Relaxed structures: amorphous Ta48Hf29Mg23 oxide

A learned potential made each cell by melting and quenching, and DFT then relaxed it at 0 K.

A cell of the glass, with its volume free (Hf10Mg8O68Ta16), relaxed in r2SCAN+rVV10:
102
Lattice="10.8542 0 0 0 10.8542 0 0 0 10.8542" pbc="T T T"
O 7.633 2.292 0.068
Hf 1.044 2.889 0.138
O 5.296 7.934 0.235
O 8.691 9.849 0.179
Ta 0.77 6.091 0.436
O 2.964 4.031 0.478
Ta 6.126 6.126 0.498
O 10.205 7.24 0.619
O 0.505 9.72 0.632
O 10.42 1.617 0.717
O 5.867 10.717 0.705
O 4.894 2.169 0.77
O 2.45 7.282 0.789
O 10.818 4.382 0.918
Ta 6.718 1.495 1.426
O 2.824 0.444 1.545
Hf 2.252 9.254 1.504
Hf 9.981 10.764 1.572
O 5.404 5.022 1.81
O 7.367 6.818 1.899
Hf 4.027 3.651 2.117
O 1.698 2.757 2.286
O 8.082 0.484 2.409
O 0.904 6.018 2.387
O 3.947 9.114 2.526
Mg 10.296 7.486 2.645
O 6.45 2.654 2.873
O 9.281 9.222 2.896
Mg 0.333 4.198 2.983
O 1.257 8.422 3.125
O 0.61 0.21 3.16
Ta 2.288 1.273 3.372
O 4.127 1.881 3.396
O 3.245 4.717 3.627
O 5.626 7.711 3.728
Mg 2.162 6.577 3.802
Ta 7.374 6.822 3.818
O 9.821 3.155 3.936
O 9.252 6.448 3.99
O 6.036 10.531 4.036
Ta 4.602 9.175 4.245
Ta 8.183 10.196 4.171
O 2.833 10.497 4.492
Hf 5.856 1.824 4.69
Hf 0.937 9.626 4.755
O 7.94 1.157 4.875
O 1.966 2.364 4.939
O 7.697 8.466 4.882
O 1.171 5.109 4.978
O 6.65 5.557 4.956
O 3.24 7.807 5.054
O 9.848 10.23 5.159
Ta 9.031 2.787 5.512
Ta 2.678 4.064 5.458
O 4.645 3.278 5.564
O 0.517 7.873 5.645
O 7.087 3.226 5.684
Mg 10.193 6.216 5.762
O 4.042 5.515 6.025
O 5.259 8.831 6.222
O 5.482 0.807 6.404
O 9.754 4.296 6.481
Ta 5.85 4.596 6.523
O 10.03 1.585 6.593
Ta 4.131 7.33 6.757
O 0.942 10.056 6.84
Mg 7.133 8.319 6.866
O 8.015 10.208 6.991
O 8.531 6.918 7.136
Ta 9.946 10.622 7.301
O 2.211 3.91 7.39
O 0.58 6.254 7.41
O 5.867 6.57 7.365
Ta 0.985 8.071 7.636
O 7.366 4.457 7.784
O 2.983 8.549 7.823
Ta 6.451 0.348 7.879
Hf 0.257 4.338 8.037
O 5.005 3.787 8.225
O 10.139 8.711 8.191
O 3.325 6.275 8.304
O 7.606 1.699 8.403
Ta 8.103 5.987 8.692
O 6.394 9.436 8.758
O 10.013 0.233 9.038
O 5.088 0.854 9.174
Hf 3.401 4.438 9.24
O 9.734 5.397 9.238
O 10.77 2.842 9.279
Mg 6.646 3.223 9.284
O 1.257 7.647 9.569
O 1.413 4.906 9.732
Mg 9.246 1.781 9.856
Hf 3.431 7.659 9.896
O 2.645 1.879 9.966
O 7.588 7.325 10.005
Mg 10.227 8.798 10.174
O 7.017 4.899 10.25
O 4.475 5.836 10.287
O 3.326 9.676 10.472
Hf 6.861 9.153 10.634
Ta 3.91 0.703 10.67

A cell of the glass, with its volume free (Hf10Mg7O67Ta16), relaxed in r2SCAN+rVV10:
100
Lattice="10.7705 0 0 0 10.7705 0 0 0 10.7705" pbc="T T T"
Ta 9.896 4.843 0.058
O 6.152 6.773 0.051
O 10.237 0.226 0.153
O 4.626 1.735 0.191
O 5.795 4.131 0.303
O 0.394 8.731 0.616
Mg 2.001 5.55 0.656
O 9.74 3.133 0.774
O 8.611 6.038 0.848
O 2.876 3.709 1.084
O 4.974 8.738 1.12
O 2.749 10.253 1.14
Hf 6.614 2.181 1.218
O 8.039 9.457 1.15
O 2.838 7.142 1.287
Hf 9.251 7.901 1.312
O 1.217 1.515 1.63
Ta 6.587 5.851 1.605
Ta 0.828 10.354 1.684
O 0.378 5.067 1.917
O 6.043 0.48 2.075
O 7.411 4.13 2.062
Ta 3.332 8.569 2.275
Mg 6.426 9.343 2.307
O 8.237 1.89 2.638
O 7.278 7.383 2.598
O 5.191 5.74 2.755
Hf 2.507 2.916 2.948
O 10.178 10.585 2.943
O 5.524 2.754 2.958
O 1.555 9.144 3.043
O 9.689 7.658 3.214
O 4.658 9.614 3.545
Ta 10.711 4.803 3.743
O 3.194 1.281 3.8
Hf 5.184 0.906 3.905
Ta 7.245 3.389 3.879
O 3.476 7.543 3.936
O 7.604 9.822 3.929
Ta 8.742 0.554 3.974
O 0.816 3.183 3.981
O 3.212 4.393 4.003
O 8.929 4.261 4.183
Mg 0.447 8.079 4.449
Hf 7.981 7.894 4.628
Hf 4.418 5.79 4.702
O 0.699 6.126 4.706
O 7.086 1.686 4.779
O 6.095 4.299 5.054
O 5.892 7.31 5.07
O 9.584 0.882 5.544
Ta 4.135 8.893 5.463
O 5.3 10.607 5.644
O 9.733 8.644 5.663
O 2.618 9.873 5.699
Mg 2.792 1.082 5.828
O 4.451 2.238 5.837
O 8.454 6.278 5.767
O 3.354 7.08 6.254
O 7.311 8.879 6.47
O 10.165 4.226 6.848
O 4.706 5.145 6.789
O 1.289 1.807 6.853
Ta 5.549 3.274 6.886
Mg 6.036 7.224 7.073
Mg 10.444 0.506 7.281
O 4.907 8.879 7.259
O 7.348 4.14 7.377
Hf 6.236 10.491 7.445
O 6.638 1.757 7.523
O 2.121 4.545 7.456
Ta 8.684 5.497 7.452
Hf 8.977 8.57 7.527
Ta 0.705 3.332 7.773
Ta 3.235 6.056 7.895
O 10.204 6.873 8.053
O 8.435 10.511 8.117
O 7.654 6.93 8.161
O 0.164 9.489 8.194
O 4.516 0.465 8.476
Mg 8.124 2.576 8.641
O 4.58 3.257 8.561
O 2.033 7.351 8.636
O 10.128 1.982 8.661
O 4.818 6.867 8.697
O 8.884 4.505 9.3
Ta 0.412 7.994 9.358
O 6.457 9.527 9.481
O 2.072 1.323 9.662
O 0.744 3.863 9.739
O 3.24 5.227 9.825
O 9.2 8.466 9.832
O 3.558 9.186 9.781
Ta 3.593 0.342 10.046
Ta 5.184 8.234 10.002
Hf 8.399 10.402 10.188
O 7.599 1.514 10.335
Ta 4.165 3.659 10.371
O 0.31 6.354 10.538
Hf 0.325 2.009 10.619

A cell of the glass, with its volume free (Hf9Mg8O66Ta16), relaxed in r2SCAN+rVV10:
99
Lattice="10.7252 0 0 0 10.7252 0 0 0 10.7252" pbc="T T T"
O 2.362 2.831 0.086
O 1.703 5.677 0.095
O 4.104 7.359 0.073
O 8.757 0.677 0.216
O 10.66 3.267 0.236
O 6.53 6.541 0.16
O 9.815 8.783 0.328
O 2.263 8.938 0.344
O 4.923 3.996 0.393
O 4.392 1.345 0.815
Mg 9.03 4.325 0.805
O 0.903 0.75 0.95
O 9.546 6.232 1.01
Ta 2.393 7.14 1.115
Ta 5.679 8.031 1.161
O 7.092 9.486 1.411
Ta 2.791 10.657 1.385
O 4.481 9.564 1.673
Hf 1.063 2.811 1.935
Mg 0.174 9.561 1.88
Hf 4.196 3.133 2.032
O 0.755 7.611 2.013
Mg 5.816 0.31 2.084
O 7.892 4.188 2.382
O 2.467 4.184 2.466
O 10.453 4.345 2.467
O 3.378 6.771 2.627
O 2.751 1.677 2.665
O 6.426 7.353 2.681
O 1.978 9.897 2.79
Ta 10.355 6.26 2.929
O 5.62 2.043 3.097
Mg 7.91 9.027 3.197
O 4.737 4.644 3.321
Mg 6.568 5.396 3.285
O 9.712 10.134 3.42
O 10.608 2.119 3.454
O 9.167 7.633 3.66
O 6.58 10.344 3.837
Hf 9.058 3.575 3.919
O 1.218 5.931 3.879
Ta 3.031 5.303 4.162
O 9.452 5.428 4.527
O 8.327 1.636 4.556
Ta 10.032 0.697 4.702
Mg 2.884 1.636 4.674
O 7.116 3.782 4.745
Ta 6.275 2.039 4.917
O 6.876 6.228 5.02
O 4.675 8.374 4.978
O 4.552 0.63 5.088
O 2.67 3.668 5.064
O 1.247 0.891 5.342
Ta 5.746 9.864 5.473
Hf 8.577 7.024 5.581
O 2.548 6.838 5.742
O 4.444 5.476 5.855
O 7.418 8.78 5.932
O 5.181 3.01 6.101
O 9.916 3.306 6.05
O 6.703 0.714 6.364
O 10.433 7.346 6.447
O 10.008 0.049 6.477
Hf 6.439 4.866 6.478
Ta 4.37 7.347 6.553
Mg 3.543 3.911 6.849
O 1.827 9.203 7.047
O 8.416 5.486 7.077
Ta 1.185 0.193 7.216
O 7.5 3.209 7.242
O 6.014 6.868 7.348
Ta 1.33 7.22 7.264
O 4.979 9.248 7.417
Ta 9.331 3.805 7.698
O 2.704 1.275 7.82
O 1.575 5.378 7.853
Mg 6.908 8.543 7.963
Hf 7.14 1.426 8.176
O 3.292 7.438 8.182
O 5.475 4.693 8.342
O 0.428 2.916 8.471
O 7.662 10.296 8.578
O 8.952 2.086 8.715
O 3.101 3.615 8.708
O 0.386 0.045 8.907
O 5.433 1.857 9.083
O 0.673 7.647 9.074
O 8.387 7.758 9.146
O 10.134 5.201 9.202
Hf 3.984 8.926 9.379
Ta 1.383 4.249 9.455
Ta 3.635 1.875 9.552
O 3.241 10.723 9.865
O 7.754 4.067 10.037
Ta 6.136 4.896 10.044
Ta 9.875 7.064 9.998
O 5.917 8.961 9.972
Hf 10.356 1.432 10.063
Hf 8.112 9.63 10.398

A cell of the glass, with its volume free (Hf10Mg8O68Ta16), relaxed in r2SCAN+rVV10:
102
Lattice="10.844 0 0 0 10.844 0 0 0 10.844" pbc="T T T"
O 7.346 9.33 0.017
O 3.849 2.129 0.147
Hf 0.686 7.607 0.146
O 7.01 1.207 0.2
O 5.062 5.778 0.17
O 7.58 6.488 0.294
O 7.372 3.879 0.417
O 0.051 5.714 0.679
O 9.63 8.384 0.795
O 2.524 6.261 0.899
O 1.611 3.582 1.042
O 2.333 0.597 1.634
Hf 3.091 9.62 1.568
O 9.192 2.278 1.7
Ta 2.992 2.372 1.837
Ta 4.118 5.84 1.891
Mg 8.258 9.427 1.912
O 4.127 3.989 1.968
O 1.282 8.551 1.976
O 4.132 7.869 2.112
Mg 1.224 5.181 2.211
Mg 7.503 6.23 2.35
O 7.123 8.101 2.803
O 4.803 10.033 2.822
O 9.849 10.444 2.844
O 7.373 0.055 2.917
Ta 8.693 1.403 3.223
O 4.291 1.78 3.3
O 5.525 6.117 3.253
O 1.929 2.692 3.545
O 2.782 5.745 3.457
Ta 0.269 9.222 3.505
Ta 5.42 8.316 3.568
O 0.102 4.64 3.686
O 10.248 7.595 3.7
O 2.22 9.81 3.849
O 7.221 2.375 3.896
O 8.198 5.456 4.013
Hf 5.767 0.626 4.115
O 10.016 1.851 4.496
Mg 6.788 4.165 4.719
Ta 0.488 3.163 4.83
O 4.702 3.876 4.771
Hf 9.875 6.02 4.931
O 5.962 9.593 4.932
O 4.189 7.543 4.995
Hf 3.379 2.385 5.148
Ta 3.78 5.54 5.077
O 3.864 0.418 5.406
O 0.336 9.72 5.374
O 2.175 4.143 5.551
Ta 2.139 10.429 5.667
O 1.525 1.466 5.774
O 10.22 4.218 6
O 6.383 0.978 6.087
O 5.507 5.678 6.101
O 8.71 9.645 6.099
O 0.32 7.231 6.369
O 8.827 6.681 6.548
O 6.531 7.821 6.46
O 7.595 4.204 6.598
O 3.081 6.089 6.836
Hf 6.921 9.879 6.802
O 2.76 9.14 6.942
Ta 7.12 6.056 7.127
Hf 4.614 7.622 7.129
O 3.566 2.776 7.245
Hf 9.864 8.543 7.233
Mg 2.261 4.377 7.486
O 10.251 2.001 7.604
Mg 1.7 7.249 7.726
Mg 6.366 2.044 7.802
Hf 9.38 3.86 7.89
O 5.248 9.362 8.116
O 0.164 10.051 8.082
O 0.442 4.521 8.233
O 8.025 8.431 8.399
O 7.294 0.161 8.512
O 2.368 0.58 8.612
O 5.761 6.375 8.55
Ta 0.287 0.949 8.817
O 7.966 2.662 8.846
O 8.063 5.398 8.816
O 3.43 7.72 8.81
O 4.898 0.982 8.93
Ta 3.434 2.327 9.149
O 5.465 3.594 9.12
Hf 3.417 9.737 9.072
O 10.238 7.735 9.306
O 2.893 4.299 9.41
O 1.456 6.334 9.511
O 1.404 2.457 9.552
Mg 3.443 6.145 9.891
Ta 6.453 4.922 9.973
Ta 6.241 10.726 10.022
O 9.927 3.694 10.088
O 9.855 0.942 10.2
Ta 0.916 4.487 10.178
Ta 8.463 7.861 10.178
O 2.098 9.127 10.545
Ta 8.564 2.418 10.661
O 4.527 9.988 10.8

A cell of the glass, with its volume free (Hf10Mg7O67Ta16), relaxed in r2SCAN+rVV10:
100
Lattice="10.8855 0 0 0 10.8855 0 0 0 10.8855" pbc="T T T"
Hf 6.446 9.386 0.144
Ta 5.957 2.194 0.178
Hf 3.119 2.922 0.153
O 4.393 9.555 0.226
Ta 9.798 8.78 0.326
Ta 0.677 0.742 0.575
O 10.66 7.031 0.57
O 3.406 7.162 0.598
O 6.483 0.44 0.697
O 3.23 4.829 0.73
O 7.546 2.834 1.001
Hf 2.608 9.03 1.042
O 8.479 9.936 1.097
O 0.406 9.732 1.216
Ta 10.16 5.377 1.467
Mg 8.358 1.018 1.577
O 4.704 2.661 1.625
O 5.539 5.488 1.645
O 8.361 5.929 1.615
O 6.188 8.025 1.574
O 1.819 2.089 1.656
O 10.357 1.309 1.914
Ta 2.634 6.059 2.089
O 1.117 4.892 2.153
O 2.682 10.438 2.478
O 9.792 3.806 2.607
Ta 6.824 6.582 2.577
O 2.072 7.754 2.618
Mg 5.21 3.971 2.969
Hf 0.538 2.774 3.101
O 10.362 6.566 3.25
O 3.605 5.307 3.542
O 8.009 8.002 3.54
O 8.258 1.364 3.591
O 6.967 4.65 3.698
O 4.96 9.678 3.926
Mg 8.463 3.42 3.982
Ta 3.286 10.209 4.219
O 5.949 6.898 4.275
O 10.056 9.494 4.388
O 0.161 1.294 4.46
Ta 9.606 7.593 4.52
O 1.825 3.49 4.65
Mg 6.478 8.797 4.668
Ta 9.302 0.348 4.752
O 3.5 1.04 4.954
O 4.905 3.74 5.178
O 10.043 3.804 5.217
Ta 3.121 4.693 5.372
O 2.409 8.957 5.368
O 8.46 6.261 5.541
Hf 6.369 5.387 5.573
O 7.731 10.153 5.579
Mg 0.405 2.511 6.049
O 10.794 7.429 6.084
O 4.478 6.136 6.188
O 9.225 1.414 6.282
O 2.047 5.999 6.265
O 7.586 3.881 6.425
Hf 4.26 1.949 6.522
O 5.627 8.768 6.583
O 6.096 1.21 6.847
Hf 9.414 4.871 6.752
Ta 1.385 8.332 6.904
O 3.128 3.681 7.06
O 0.567 9.853 7.286
Ta 7.023 10.008 7.431
O 6.541 6.303 7.457
Hf 7.747 2.162 7.606
O 0.411 4.321 7.588
O 3.393 0.743 7.716
Ta 4.771 7.398 7.662
O 0.449 1.754 7.832
O 7.951 8.505 7.904
O 3.287 8.608 7.984
Ta 1.993 5.396 8.176
O 8.296 0.274 8.259
Mg 10.303 0.084 8.414
O 9.197 3.362 8.474
O 9.238 6.051 8.459
O 1.223 7.043 8.484
O 3.773 5.919 8.739
Ta 7.679 6.825 8.989
O 5.825 10.111 9.007
Ta 0.195 2.982 9.201
Hf 3.763 10.526 9.311
O 6.898 2.474 9.365
O 5.604 7.52 9.467
O 10.239 9.445 9.63
O 1.774 4.176 9.654
O 1.618 1.883 10.125
O 6.976 5.4 10.082
O 10.202 1.322 10.195
O 4.844 3.753 10.155
O 4.236 1.324 10.293
Mg 8.221 3.841 10.264
O 2.035 10.305 10.403
O 8.034 8.021 10.473
Hf 4.902 5.729 10.595
O 10.152 4.218 10.79

A cell of the glass, with its volume free (Hf9Mg8O66Ta16), relaxed in r2SCAN+rVV10:
99
Lattice="10.8146 0 0 0 10.8146 0 0 0 10.8146" pbc="T T T"
Hf 4.079 7.348 0.024
O 3.246 9.219 0.039
O 10.721 4.981 0.22
Mg 9.254 6.35 0.473
O 9.538 10.431 0.495
O 5.65 0.398 0.646
Mg 6.689 4.109 0.684
O 9.661 2.235 0.837
O 5.167 5.622 0.82
O 2.539 6.226 1.021
O 4.751 3.009 1.067
Ta 3.262 4.473 1.412
O 1.438 10.598 1.506
Mg 10.791 3.62 1.645
Hf 6.144 9.316 1.613
O 7.224 1.983 2.016
O 1.867 3.506 2.007
O 4.617 7.918 2.097
Hf 8.93 0.872 2.151
Ta 5.389 1.627 2.449
O 7.051 4.878 2.479
O 9.326 6.322 2.501
O 7.032 7.607 2.495
Ta 5.589 6.324 2.637
O 8.053 9.821 2.585
O 3.425 1.196 2.723
O 10.786 0.996 3.096
O 4.063 5.019 3.134
O 5.669 10.663 3.113
Ta 1.885 0.382 3.305
O 9.835 3.652 3.396
Hf 8.862 8.049 3.493
Ta 8.471 4.884 3.773
O 10.698 8.6 3.872
O 5.469 2.537 4.053
O 8.598 1.216 4.175
O 2.256 9.649 4.249
O 2.565 6.888 4.271
Mg 7.143 10.553 4.442
O 5.713 6.27 4.53
O 1.522 1.532 4.827
Ta 10.329 1.788 4.934
O 8.343 6.544 4.883
O 7.619 3.82 5.042
Ta 1.331 8.018 4.959
Hf 3.739 5.504 5.24
O 8.185 9.003 5.285
O 2.08 4.239 5.414
O 5.582 9.35 5.401
O 0.204 6.455 5.727
Mg 3.013 2.455 5.81
Hf 6.221 2.653 5.928
O 10.577 3.327 5.977
Hf 6.664 7.57 5.966
O 10.088 0.48 6.238
O 4.566 1.204 6.197
O 4.628 3.951 6.214
O 7.088 0.702 6.278
O 4.685 6.99 6.501
Ta 0.744 4.857 6.74
O 1.869 8.408 6.725
Ta 5.303 10.425 6.93
O 2.643 5.824 7.1
Hf 8.595 10.199 7.091
Mg 9.442 6.802 7.173
O 2.245 2.059 7.519
O 9.447 4.876 7.479
O 7.407 6.652 7.533
O 6.755 3.741 7.633
O 6.807 9.139 7.591
Ta 3.304 7.576 7.742
O 9.612 8.599 7.945
O 4.015 9.38 7.873
Mg 5.07 4.816 8.052
O 0.349 6.338 8.274
O 5.88 0.586 8.596
O 1.138 4.133 8.565
Ta 8.282 4.073 8.693
O 9.362 2.583 8.789
O 4.446 3.12 8.991
O 4.844 6.649 8.999
O 8.88 10.734 8.966
Ta 2.498 2.742 9.149
Mg 6.726 7.714 9.116
O 2.495 7.271 9.454
O 0.674 10.201 9.546
Ta 1.144 5.814 9.901
Ta 9.774 8.98 9.872
O 3.474 1.113 10.04
Hf 10.089 1.222 10.011
Ta 5.463 1.666 9.983
O 6.962 2.77 10.091
O 1.19 1.824 10.27
O 2.706 4.449 10.266
O 7.993 5.147 10.25
O 8.307 7.968 10.398
O 0.049 7.549 10.545
Ta 2.154 10.638 10.628
O 5.78 8.488 10.671
